Relaxed structures from a DFT study of these cases:
- Hf vacancy in HfAl (Cmcm)
- interstitial Al in HfAl (Cmcm)
- interstitial Hf in HfAl (Cmcm)
- Al on Hf's site in HfAl (Cmcm)
- Hf on Al's site in HfAl (Cmcm)
- Al vacancy in HfAl (Cmcm)

They can include metastable forms and reference structures, such as a clean host or a free molecule. Learned potentials proposed many of the starting structures, and made any amorphous part.

A periodic cell (Al96Hf97), relaxed in r2SCAN:
193
Lattice="9.7542 10.8197 8.542 -9.7542 -10.8197 8.542 9.7542 -10.8197 -8.542" pbc="T T T"
Hf 6.572 -12.615 -5.339
Al 8.163 -10.087 -5.339
Hf 8.138 -7.191 -5.339
Hf 11.38 -7.177 -5.339
Hf 4.856 -14.448 -3.16
Al 4.909 -11.58 -3.206
Al 8.158 -11.581 -3.184
Hf 6.52 -9.065 -3.204
Hf 9.755 -9.048 -3.185
Al 6.518 -6.187 -3.209
Al 9.756 -6.174 -3.205
Al 13.004 -6.174 -3.205
Al 3.253 -4.683 -1.156
Hf 1.626 -17.971 -1.071
Al 3.251 -15.47 -1.058
Hf 3.251 -12.582 -1.085
Al 1.626 -10.067 -1.079
Al 8.126 -10.051 -1.052
Al 4.877 -10.043 -1.07
Hf 1.626 -7.186 -1.119
Hf 8.141 -7.179 -1.06
Hf 11.38 -7.151 -1.064
Al 6.59 -4.667 -1.117
Al 9.755 -4.651 -1.078
Al 13.005 -4.651 -1.078
Hf 6.514 -1.757 -1.094
Hf 9.755 -1.762 -1.051
Hf 13.005 -1.762 -1.051
Hf 16.246 -1.757 -1.094
Hf 3.257 -1.747 -1.133
Hf 6.492 -12.576 -1.041
Hf 4.869 -7.14 -1.04
Hf 1.626 -3.49 0.731
Hf 4.923 -3.606 0.807
Hf 0.001 -19.867 1.05
Al 1.626 -11.605 1.048
Hf 8.149 -3.628 1.024
Hf 14.611 -3.628 1.024
Al 4.848 -0.761 1.048
Al 17.912 -0.761 1.048
Al 1.626 -0.69 1.034
Al 0.001 -16.993 1.069
Al 3.25 -16.993 1.069
Hf 1.626 -14.485 1.065
Hf 4.851 -14.461 1.098
Al 4.855 -11.569 1.069
Al 8.106 -11.568 1.089
Hf 0.012 -9.044 1.057
Hf 3.239 -9.044 1.057
Hf 6.493 -9.038 1.073
Hf 9.746 -9.044 1.085
Al 9.76 -6.158 1.066
Al 13 -6.158 1.066
Al 0.081 -6.089 1.113
Al 3.171 -6.089 1.113
Al 6.516 -6.146 1.068
Hf 11.38 -3.64 1.058
Al 8.097 -0.761 1.071
Al 11.38 -0.76 1.078
Al 14.663 -0.761 1.071
Al -3.23 -15.485 3.203
Al 0.019 -15.487 3.203
Al 3.232 -15.487 3.203
Hf -3.229 -12.586 3.203
Hf 0.003 -12.602 3.203
Hf 3.248 -12.602 3.203
Hf 6.481 -12.586 3.203
Al 1.626 -10.171 3.203
Al 8.108 -10.051 3.203
Al -1.61 -10.049 3.203
Al 4.861 -10.049 3.203
Hf 1.626 -7.447 3.203
Hf -1.599 -7.18 3.203
Hf 4.85 -7.18 3.203
Hf 8.142 -7.174 3.203
Hf 11.38 -7.165 3.203
Al -3.442 -4.633 3.203
Hf 1.626 -4.644 3.203
Al 6.694 -4.633 3.203
Al 9.773 -4.637 3.203
Al 12.987 -4.637 3.203
Al -0.924 -4.436 3.203
Al 4.175 -4.436 3.203
Hf 0.061 -1.762 3.203
Hf 3.19 -1.762 3.203
Hf 6.434 -1.795 3.203
Hf 9.741 -1.746 3.203
Hf 13.019 -1.746 3.203
Al 4.843 0.732 3.203
Al 8.1 0.745 3.203
Al 14.66 0.745 3.203
Al 1.626 0.765 3.203
Al 11.38 0.757 3.203
Hf 4.868 3.629 3.203
Hf 8.101 3.63 3.203
Hf 11.38 3.646 3.203
Hf 14.659 3.63 3.203
Hf -4.844 -14.471 5.325
Hf -1.6 -14.461 5.308
Hf 1.626 -14.485 5.341
Hf 4.851 -14.461 5.308
Al -4.855 -11.568 5.318
Al -1.604 -11.569 5.337
Al 4.855 -11.569 5.337
Al 8.106 -11.568 5.318
Hf -3.241 -9.038 5.333
Hf 0.012 -9.044 5.35
Hf 3.239 -9.044 5.35
Hf 6.493 -9.038 5.333
Hf 9.746 -9.044 5.321
Al 9.76 -6.158 5.34
Al 13 -6.158 5.34
Al -3.265 -6.146 5.338
Al 0.081 -6.089 5.294
Al 3.171 -6.089 5.294
Al 6.516 -6.146 5.338
Hf 11.38 -3.64 5.349
Al 8.097 -0.761 5.336
Al 11.38 -0.76 5.329
Hf 9.749 1.748 5.327
Hf 13.011 1.748 5.327
Hf 6.486 1.755 5.338
Al 6.488 4.633 5.333
Al 9.728 4.627 5.308
Al 13.032 4.627 5.308
Al 1.626 -11.605 5.359
Hf 8.149 -3.628 5.382
Al 4.848 -0.761 5.358
Al 1.626 -0.69 5.373
Hf 3.251 1.772 5.357
Hf -1.671 -3.606 5.599
Hf 4.923 -3.606 5.599
Hf 1.626 -3.49 5.675
Al -8.129 -10.028 7.441
Hf -1.618 -7.14 7.447
Hf 4.869 -7.14 7.447
Al 9.753 6.137 7.386
Al 6.415 6.153 7.425
Hf 9.748 9.072 7.409
Al -4.875 -10.051 7.459
Al 1.626 -10.067 7.486
Al 8.126 -10.051 7.459
Al -1.625 -10.043 7.477
Al 4.877 -10.043 7.477
Hf -4.889 -7.179 7.467
Hf 1.626 -7.186 7.526
Hf 8.141 -7.179 7.467
Al -3.339 -4.667 7.524
Al 6.59 -4.667 7.524
Al 9.755 -4.651 7.484
Hf 6.514 -1.757 7.501
Hf 9.755 -1.762 7.457
Hf -0.006 -1.747 7.54
Hf 3.257 -1.747 7.54
Al 1.626 0.792 7.507
Al 4.88 0.768 7.49
Al 8.129 0.776 7.472
Hf 4.865 3.641 7.482
Hf 8.136 3.68 7.502
Al -0.001 -4.683 7.563
Al 3.253 -4.683 7.563
Hf 8.083 7.214 9.35
Hf -3.269 -9.065 9.61
Hf -0.006 -9.071 9.622
Hf 3.257 -9.071 9.622
Hf 6.52 -9.065 9.61
Hf -6.504 -9.048 9.592
Al -3.267 -6.187 9.616
Al -0.026 -6.192 9.64
Al 3.278 -6.192 9.64
Al 6.518 -6.187 9.616
Hf -1.659 -3.651 9.624
Hf 4.91 -3.651 9.624
Hf 8.155 -3.641 9.64
Al 1.626 -0.742 9.638
Al 4.899 -0.748 9.631
Al 8.15 -0.749 9.612
Hf 3.26 1.776 9.627
Hf 6.513 1.782 9.615
Al 6.49 4.673 9.61
Hf 1.626 -3.652 9.663
Al -3.273 -4.665 11.745
Al -0.037 -4.657 11.745
Al 3.288 -4.657 11.745
Hf -0.008 -1.758 11.745
Hf 3.259 -1.758 11.745
Al 1.626 0.774 11.745
Al 4.898 0.769 11.745
Hf 4.863 3.646 11.745
Hf 1.626 -3.652 13.828
Hf -1.659 -3.651 13.867
Al 1.626 -0.742 13.852
Hf 3.26 1.776 13.863

A periodic cell (Al96Hf97), relaxed in r2SCAN:
193
Lattice="9.7542 10.8197 8.542 -9.7542 -10.8197 8.542 9.7542 -10.8197 -8.542" pbc="T T T"
Hf 8.113 -7.168 -5.351
Hf 6.506 -12.592 -5.338
Al 8.121 -10.053 -5.333
Hf 11.321 -7.195 -5.209
Hf 4.877 -14.572 -3.199
Al 4.877 -11.624 -3.203
Al 8.112 -11.559 -3.204
Hf 6.483 -9.056 -3.208
Hf 9.736 -9.05 -3.18
Al 6.503 -6.161 -3.204
Al 9.668 -6.151 -3.182
Al 13.047 -6.167 -3.186
Hf 3.255 -12.604 -1.069
Hf 6.5 -12.604 -1.069
Al 1.668 -10.061 -1.077
Al 4.877 -10.08 -1.065
Al 8.087 -10.061 -1.077
Hf 4.877 -7.18 -1.077
Hf 11.347 -7.168 -1.119
Al 3.287 -4.635 -1.062
Al 6.467 -4.635 -1.062
Al 9.716 -4.635 -1.068
Al 12.992 -4.639 -1.072
Hf 13.002 -1.759 -1.07
Hf 16.26 -1.759 -1.07
Hf 3.27 -1.733 -1.097
Hf 6.485 -1.733 -1.097
Hf 1.651 -18.099 -1.032
Al 3.167 -15.475 -1.03
Hf 1.661 -7.17 -1.05
Hf 8.094 -7.17 -1.05
Hf 9.759 -1.75 -1.04
Hf 0.044 -9.042 1.018
Hf 9.71 -9.042 1.018
Al 0.015 -6.155 1.044
Al 9.739 -6.155 1.044
Al 12.881 -6.154 1.022
Hf 11.35 -3.619 1.048
Hf -0.004 -19.887 1.069
Al 0.035 -17.002 1.09
Hf 4.877 -14.561 1.075
Hf 1.587 -14.402 1.102
Al 1.652 -11.556 1.061
Al 4.877 -11.614 1.072
Al 8.102 -11.556 1.061
Hf 3.257 -9.053 1.075
Hf 6.498 -9.053 1.075
Al 3.283 -6.161 1.076
Al 6.471 -6.161 1.076
Hf 14.631 -3.696 1.07
Hf 1.648 -3.647 1.076
Hf 4.877 -3.635 1.116
Hf 8.107 -3.647 1.076
Al 1.622 -0.771 1.094
Al 8.132 -0.771 1.094
Al 14.631 -0.781 1.071
Al 4.877 -0.735 1.094
Al 11.389 -0.748 1.076
Al 17.873 -0.748 1.076
Al 2.964 -16.919 1.2
Al -1.484 -10.111 3.136
Hf -1.557 -7.236 3.121
Hf 11.311 -7.236 3.121
Al -3.246 -15.465 3.192
Al -0.025 -15.479 3.223
Hf -3.231 -12.558 3.186
Hf 0.035 -12.614 3.175
Hf 3.243 -12.567 3.222
Hf 6.511 -12.567 3.222
Al 1.62 -10.055 3.205
Al 4.877 -10.068 3.2
Al 8.134 -10.055 3.205
Hf 1.624 -7.167 3.183
Hf 4.877 -7.175 3.227
Hf 8.13 -7.167 3.183
Al 0.009 -4.658 3.198
Al 3.243 -4.655 3.221
Al 6.511 -4.655 3.221
Al 9.745 -4.658 3.198
Al -3.202 -4.638 3.16
Al 12.957 -4.638 3.16
Hf -0.014 -1.771 3.211
Hf 3.251 -1.765 3.239
Hf 6.503 -1.765 3.239
Hf 9.768 -1.771 3.211
Hf 13.003 -1.773 3.204
Al 1.583 0.741 3.236
Al 8.171 0.741 3.236
Al 14.631 0.741 3.205
Al 11.388 0.767 3.209
Hf 14.631 3.643 3.215
Hf 4.877 3.717 3.152
Hf 11.395 3.652 3.191
Al 3.22 -15.431 3.254
Al 4.877 0.769 3.257
Hf 8.188 3.625 3.333
Hf -3.045 -9.188 5.196
Hf -4.877 -14.468 5.299
Hf -1.653 -14.454 5.343
Al -4.877 -11.575 5.281
Al -1.538 -11.612 5.32
Al 1.609 -11.58 5.345
Al 4.877 -11.578 5.343
Al 8.146 -11.58 5.345
Hf 3.263 -9.069 5.34
Hf 6.491 -9.069 5.34
Al 0.02 -6.185 5.343
Al 3.231 -6.181 5.347
Al 6.523 -6.181 5.347
Al 9.734 -6.185 5.343
Al -2.89 -6.071 5.283
Al 12.645 -6.071 5.283
Hf -1.596 -3.586 5.329
Hf 4.877 -3.648 5.343
Hf 11.35 -3.586 5.329
Al 11.396 -0.74 5.338
Hf 13.026 1.763 5.334
Al 13.006 4.659 5.338
Hf 1.605 -14.474 5.361
Hf 4.877 -14.453 5.353
Hf 0.006 -9.071 5.365
Hf 9.748 -9.071 5.365
Hf 1.614 -3.659 5.36
Hf 8.14 -3.659 5.36
Al 1.606 -0.774 5.353
Al 4.877 -0.753 5.362
Al 8.148 -0.774 5.353
Hf 3.231 1.766 5.355
Hf 6.523 1.766 5.355
Hf 9.772 1.769 5.362
Al 6.462 4.653 5.356
Al 9.84 4.668 5.36
Al -4.877 -7.408 5.571
Hf -4.877 -9.842 7.433
Hf 8.162 3.651 7.423
Al -8.085 -10.093 7.499
Al -1.669 -10.093 7.499
Al 1.652 -10.057 7.481
Al 4.877 -10.071 7.483
Al 8.102 -10.057 7.481
Hf -1.651 -7.28 7.51
Hf 1.617 -7.163 7.505
Hf 4.877 -7.185 7.463
Hf 8.137 -7.163 7.505
Al -3.167 -4.656 7.512
Al -0.032 -4.669 7.486
Al 3.265 -4.657 7.476
Al 6.49 -4.657 7.476
Al 9.786 -4.669 7.486
Hf -0.023 -1.767 7.472
Hf 3.246 -1.768 7.471
Hf 6.508 -1.768 7.471
Hf 9.777 -1.767 7.472
Al 1.611 0.753 7.473
Al 4.877 0.773 7.48
Al 8.143 0.753 7.473
Hf 4.877 3.668 7.533
Al 6.516 6.181 7.47
Al 9.792 6.185 7.474
Hf 9.75 9.07 7.502
Hf -4.877 -6.958 8.079
Hf 0.004 -9.067 9.611
Hf 3.259 -9.056 9.616
Hf 6.495 -9.056 9.616
Al -0.035 -6.182 9.632
Al 3.279 -6.17 9.609
Al 6.475 -6.17 9.609
Hf 1.617 -3.674 9.595
Hf 8.137 -3.674 9.595
Hf -1.587 -3.582 9.644
Hf 4.877 -3.634 9.611
Al 1.601 -0.786 9.583
Al 4.877 -0.756 9.6
Al 8.153 -0.786 9.583
Hf 3.222 1.758 9.607
Hf 6.532 1.758 9.607
Al 6.627 4.665 9.564
Hf 8.159 7.2 9.59
Hf -6.535 -9.022 9.73
Hf -3.219 -9.022 9.73
Al -2.964 -6.099 9.742
Hf 4.877 3.741 11.508
Al 3.246 -4.645 11.734
Hf -0.035 -1.794 11.717
Hf 3.231 -1.738 11.728
Al 1.484 0.708 11.678
Al 4.877 0.797 11.705
Al 0.025 -4.659 11.765
Al -3.22 -4.612 11.796
Hf 3.045 1.632 13.738
Hf -1.605 -3.654 13.903
Hf 1.653 -3.634 13.885
Al 1.538 -0.793 13.862

A periodic cell (Al97Hf96), relaxed in r2SCAN:
193
Lattice="9.7542 10.8197 8.542 -9.7542 -10.8197 8.542 9.7542 -10.8197 -8.542" pbc="T T T"
Hf 6.506 -12.582 -5.339
Al 8.08 -10.044 -5.339
Hf 8.152 -7.185 -5.339
Hf 11.38 -7.208 -5.339
Hf 4.879 -14.472 -3.174
Al 4.881 -11.583 -3.203
Al 8.078 -11.554 -3.172
Hf 9.754 -9.09 -3.214
Hf 6.494 -9.049 -3.187
Al 6.531 -6.174 -3.217
Al 9.774 -6.183 -3.201
Al 12.986 -6.183 -3.201
Hf 1.626 -18.01 -1.078
Al 3.225 -15.475 -1.068
Hf 3.248 -12.582 -1.069
Al 4.863 -10.071 -1.064
Al 1.626 -10.029 -1.069
Al 8.128 -10.048 -1.053
Hf 4.91 -7.207 -1.091
Hf 8.138 -7.164 -1.068
Hf 11.38 -7.191 -1.058
Hf 1.626 -7.1 -1.063
Al 3.437 -4.68 -1.146
Al 6.508 -4.656 -1.1
Al 9.781 -4.656 -1.068
Al 12.979 -4.656 -1.068
Hf 3.275 -1.766 -1.1
Hf 6.525 -1.767 -1.093
Hf 9.758 -1.763 -1.066
Hf 13.002 -1.763 -1.066
Hf 16.234 -1.767 -1.093
Hf 6.48 -12.587 -1.043
Hf 1.626 -3.734 0.661
Al -0.06 -6.155 1.035
Al 3.311 -6.155 1.035
Hf 8.126 -3.652 1.039
Hf 14.633 -3.652 1.039
Hf 4.933 -3.582 0.988
Al 4.928 -0.734 1.036
Al 17.832 -0.734 1.036
Hf 0 -19.91 1.078
Al 0.02 -17.003 1.066
Al 3.232 -17.003 1.066
Hf 1.626 -14.454 1.074
Hf 4.848 -14.471 1.062
Al 1.626 -11.553 1.067
Al 4.855 -11.58 1.074
Al 8.111 -11.573 1.079
Hf 6.493 -9.056 1.067
Hf 9.756 -9.059 1.076
Hf -0.002 -9.032 1.067
Hf 3.253 -9.032 1.067
Al 6.508 -6.163 1.057
Al 9.759 -6.168 1.07
Al 13.001 -6.168 1.07
Hf 11.38 -3.642 1.082
Al 1.626 -0.84 1.065
Al 8.124 -0.763 1.067
Al 11.38 -0.752 1.063
Al 14.636 -0.763 1.067
Al -3.175 -15.484 3.203
Al 0.013 -15.482 3.203
Al 3.239 -15.482 3.203
Hf -3.238 -12.585 3.203
Hf 0.02 -12.58 3.203
Hf 3.232 -12.58 3.203
Hf 6.489 -12.585 3.203
Al -1.612 -10.077 3.203
Al 4.863 -10.077 3.203
Al 8.12 -10.052 3.203
Al 1.626 -10.004 3.203
Hf -1.665 -7.234 3.203
Hf 4.916 -7.234 3.203
Hf 8.127 -7.171 3.203
Hf 11.38 -7.171 3.203
Hf 1.626 -7.044 3.203
Al -0.454 -4.732 3.203
Al 3.705 -4.732 3.203
Al -3.304 -4.645 3.203
Al 6.555 -4.645 3.203
Al 9.735 -4.642 3.203
Al 13.025 -4.642 3.203
Al 1.626 -3.58 3.203
Hf 6.5 -1.762 3.203
Hf 9.758 -1.75 3.203
Hf 13.002 -1.75 3.203
Hf -0.138 -1.658 3.203
Hf 3.389 -1.658 3.203
Al 1.626 0.716 3.203
Al 4.926 0.775 3.203
Al 8.111 0.759 3.203
Al 11.38 0.755 3.203
Al 14.648 0.759 3.203
Hf 4.854 3.634 3.203
Hf 11.38 3.63 3.203
Hf 8.113 3.655 3.203
Hf 14.646 3.655 3.203
Hf -4.837 -14.464 5.256
Hf -1.596 -14.471 5.344
Hf 1.626 -14.454 5.333
Hf 4.848 -14.471 5.344
Al -4.86 -11.573 5.327
Al -1.604 -11.58 5.333
Al 1.626 -11.553 5.339
Al 4.855 -11.58 5.333
Al 8.111 -11.573 5.327
Hf -3.242 -9.056 5.34
Hf 6.493 -9.056 5.34
Hf 9.756 -9.059 5.33
Hf -0.002 -9.032 5.339
Hf 3.253 -9.032 5.339
Al -3.257 -6.163 5.35
Al 6.508 -6.163 5.35
Al 9.759 -6.168 5.337
Al 13.001 -6.168 5.337
Hf 11.38 -3.642 5.324
Al 1.626 -0.84 5.341
Al 8.124 -0.763 5.339
Al 11.38 -0.752 5.343
Hf 3.251 1.73 5.329
Hf 9.748 1.754 5.327
Hf 13.012 1.754 5.327
Al 6.475 4.646 5.325
Al 9.738 4.631 5.316
Al 13.022 4.631 5.316
Al -0.06 -6.155 5.372
Al 3.311 -6.155 5.372
Hf 8.126 -3.652 5.368
Hf -1.682 -3.582 5.419
Hf 4.933 -3.582 5.419
Al 4.928 -0.734 5.37
Hf 6.511 1.771 5.355
Hf 1.626 -3.734 5.746
Al 9.568 6.14 7.396
Al 6.498 6.163 7.442
Hf 9.731 9.054 7.442
Al -8.129 -10.073 7.477
Al -1.611 -10.071 7.471
Al 4.863 -10.071 7.471
Al -4.877 -10.048 7.459
Al 1.626 -10.029 7.476
Al 8.128 -10.048 7.459
Hf -4.886 -7.164 7.475
Hf -1.659 -7.207 7.498
Hf 4.91 -7.207 7.498
Hf 8.138 -7.164 7.475
Hf 1.626 -7.1 7.469
Al -3.256 -4.656 7.506
Al 6.508 -4.656 7.506
Al 9.781 -4.656 7.474
Hf -0.023 -1.766 7.506
Hf 3.275 -1.766 7.506
Hf 6.525 -1.767 7.499
Hf 9.758 -1.763 7.473
Al 1.626 0.746 7.471
Al 8.143 0.749 7.478
Al 4.877 0.772 7.489
Hf 8.095 3.613 7.451
Hf 4.868 3.656 7.474
Al -0.186 -4.68 7.553
Al 3.437 -4.68 7.553
Hf 1.626 -3.679 9.543
Hf 8.073 7.237 9.53
Hf -6.503 -9.09 9.62
Hf -0.006 -9.066 9.622
Hf 3.257 -9.066 9.622
Hf -3.243 -9.049 9.593
Hf 6.494 -9.049 9.593
Al -3.279 -6.174 9.623
Al -0.016 -6.189 9.632
Al 3.268 -6.189 9.632
Al 6.531 -6.174 9.623
Hf 8.158 -3.651 9.604
Al 1.626 -0.77 9.62
Al 4.894 -0.753 9.621
Al 8.151 -0.76 9.616
Hf 3.249 1.761 9.618
Hf 6.512 1.764 9.609
Al 6.498 4.657 9.599
Hf -1.666 -3.644 9.693
Hf 4.917 -3.644 9.693
Al -3.328 -4.664 11.745
Al 0.05 -4.65 11.745
Al 3.202 -4.65 11.745
Hf -0.012 -1.766 11.745
Hf 3.263 -1.766 11.745
Al 1.626 0.753 11.745
Al 4.885 0.768 11.745
Hf 4.878 3.648 11.745
Hf -1.666 -3.644 13.798
Hf 1.626 -3.679 13.948
Al 1.626 -0.77 13.871
Hf 3.249 1.761 13.872

A periodic cell (Al97Hf96), relaxed in r2SCAN:
193
Lattice="9.7542 10.8197 8.542 -9.7542 -10.8197 8.542 9.7542 -10.8197 -8.542" pbc="T T T"
Hf 6.466 -12.641 -5.339
Al 7.677 -10.139 -5.339
Al 9.756 -8.987 -5.339
Hf 7.993 -7.066 -5.339
Hf 11.52 -7.066 -5.339
Hf 4.889 -14.463 -3.202
Al 4.874 -11.57 -3.192
Al 8.071 -11.562 -3.17
Al 9.756 -6.247 -3.201
Al 6.455 -6.141 -3.172
Al 13.058 -6.141 -3.172
Hf 6.449 -8.99 -3.123
Hf 9.756 -9.141 -2.796
Hf 1.651 -17.993 -1.1
Al 3.254 -15.455 -1.083
Hf 3.244 -12.571 -1.067
Al 1.601 -10.063 -1.068
Hf 1.624 -7.17 -1.069
Al 3.239 -4.659 -1.064
Al 9.756 -4.661 -1.07
Al 6.505 -4.636 -1.053
Al 13.008 -4.636 -1.053
Hf 3.287 -1.794 -1.091
Hf 6.514 -1.752 -1.068
Hf 9.756 -1.778 -1.058
Hf 12.998 -1.752 -1.068
Hf 16.226 -1.794 -1.091
Hf 6.472 -12.614 -1.044
Al 4.874 -10.063 -1.036
Al 7.945 -10.087 -0.989
Hf 4.857 -7.174 -1.043
Hf 8.107 -7.173 -1.036
Hf 11.405 -7.173 -1.036
Hf 0.002 -19.96 0.661
Al 3.304 -16.961 1.036
Hf 9.756 -9.087 1.001
Al 1.688 -0.743 1.035
Al 17.825 -0.743 1.035
Al 0.002 -17.067 1.065
Hf 1.628 -14.497 1.078
Hf 4.888 -14.456 1.051
Al 1.608 -11.59 1.066
Al 4.851 -11.581 1.081
Al 8.114 -11.596 1.09
Hf 3.224 -9.058 1.062
Hf 0.002 -9.041 1.074
Al 3.231 -6.167 1.074
Al 6.488 -6.16 1.079
Al 9.756 -6.177 1.078
Al 13.025 -6.16 1.079
Al 0.002 -6.141 1.067
Hf 1.63 -3.62 1.067
Hf 4.87 -3.643 1.067
Hf 8.133 -3.646 1.076
Hf 11.38 -3.646 1.076
Hf 14.643 -3.643 1.067
Al 4.884 -0.751 1.057
Al 8.135 -0.756 1.07
Al 11.378 -0.756 1.07
Al 14.628 -0.751 1.057
Hf 6.465 -9.051 1.151
Al -3.298 -15.452 3.203
Al 0.002 -15.51 3.203
Al 3.302 -15.452 3.203
Hf -3.226 -12.593 3.203
Hf 0.002 -12.615 3.203
Hf 3.23 -12.593 3.203
Hf 6.49 -12.572 3.203
Al -1.611 -10.07 3.203
Al 1.615 -10.07 3.203
Al 4.803 -10.071 3.203
Al 8.181 -10.057 3.203
Hf -1.604 -7.168 3.203
Hf 1.608 -7.168 3.203
Hf 4.865 -7.173 3.203
Hf 8.118 -7.173 3.203
Hf 11.394 -7.173 3.203
Al -3.235 -4.664 3.203
Al 3.239 -4.664 3.203
Al 9.756 -4.655 3.203
Al 0.002 -4.591 3.203
Al 6.497 -4.64 3.203
Al 13.016 -4.64 3.203
Hf 3.293 -1.822 3.203
Hf 6.504 -1.759 3.203
Hf 9.756 -1.759 3.203
Hf 13.009 -1.759 3.203
Hf 0.002 -1.632 3.203
Al 2.082 0.68 3.203
Al 4.931 0.768 3.203
Al 8.111 0.77 3.203
Al 11.402 0.77 3.203
Al 14.581 0.768 3.203
Hf 4.876 3.65 3.203
Hf 8.134 3.662 3.203
Hf 11.379 3.662 3.203
Hf 14.636 3.65 3.203
Hf -1.624 -14.497 5.329
Hf 1.628 -14.497 5.329
Al -4.847 -11.581 5.325
Al -1.604 -11.59 5.341
Al 1.608 -11.59 5.341
Al 4.851 -11.581 5.325
Al 8.114 -11.596 5.316
Hf -3.22 -9.058 5.344
Hf 3.224 -9.058 5.344
Hf 6.465 -9.051 5.256
Hf 0.002 -9.041 5.332
Al -3.227 -6.167 5.333
Al 3.231 -6.167 5.333
Al 6.488 -6.16 5.327
Al 9.756 -6.177 5.329
Al 13.025 -6.16 5.327
Al 0.002 -6.141 5.339
Hf -1.625 -3.62 5.339
Hf 1.63 -3.62 5.339
Hf 4.87 -3.643 5.34
Hf 8.133 -3.646 5.33
Hf 11.38 -3.646 5.33
Al 4.884 -0.751 5.35
Al 8.135 -0.756 5.337
Al 11.378 -0.756 5.337
Hf 9.756 1.771 5.324
Al 6.501 4.65 5.339
Al 13.012 4.65 5.339
Al 9.756 4.66 5.343
Hf -4.884 -14.456 5.355
Hf 4.888 -14.456 5.355
Hf 9.756 -9.087 5.406
Al 1.688 -0.743 5.372
Hf 3.31 1.83 5.419
Hf 6.503 1.76 5.368
Hf 13.01 1.76 5.368
Al -7.941 -10.087 7.396
Al -4.87 -10.063 7.442
Al 4.874 -10.063 7.442
Al 7.945 -10.087 7.396
Hf -4.852 -7.174 7.449
Hf 4.857 -7.174 7.449
Hf 8.107 -7.173 7.442
Al -1.597 -10.063 7.474
Al 1.601 -10.063 7.474
Hf -1.62 -7.17 7.476
Hf 1.624 -7.17 7.476
Al -3.235 -4.659 7.471
Al 3.239 -4.659 7.471
Al 9.756 -4.661 7.477
Al 0.002 -4.617 7.476
Al 6.505 -4.636 7.459
Hf 3.287 -1.794 7.498
Hf 6.514 -1.752 7.475
Hf 9.756 -1.778 7.464
Hf 0.002 -1.687 7.469
Al 4.884 0.756 7.506
Al 8.157 0.757 7.474
Hf 4.902 3.645 7.499
Hf 8.134 3.65 7.473
Al 6.519 6.161 7.478
Al 9.756 6.203 7.473
Hf 9.756 9.132 7.479
Al 1.814 0.733 7.553
Hf -6.445 -8.99 9.53
Hf 6.449 -8.99 9.53
Hf -3.251 -9.059 9.581
Hf 3.256 -9.059 9.581
Hf 0.002 -9.049 9.624
Al -3.254 -6.17 9.609
Al 0.002 -6.16 9.605
Al 3.258 -6.17 9.609
Al 6.455 -6.141 9.578
Hf -1.629 -3.653 9.622
Hf 1.634 -3.653 9.622
Hf 8.131 -3.677 9.62
Hf 4.871 -3.637 9.593
Al 1.644 -0.776 9.632
Al 4.907 -0.761 9.623
Al 8.15 -0.77 9.608
Hf 6.534 1.762 9.604
Al 6.527 4.652 9.616
Hf 8.129 7.2 9.609
Hf 3.294 1.769 9.693
Al 0.002 -4.652 11.745
Al -3.266 -4.648 11.745
Al 3.271 -4.648 11.745
Hf 0.002 -1.777 11.745
Hf 3.269 -1.752 11.745
Al 4.956 0.748 11.745
Al 1.578 0.763 11.745
Hf 4.893 3.647 11.745
Hf 3.294 1.769 13.798
Hf -1.629 -3.653 13.869
Hf 1.634 -3.653 13.869
Al 1.644 -0.776 13.858
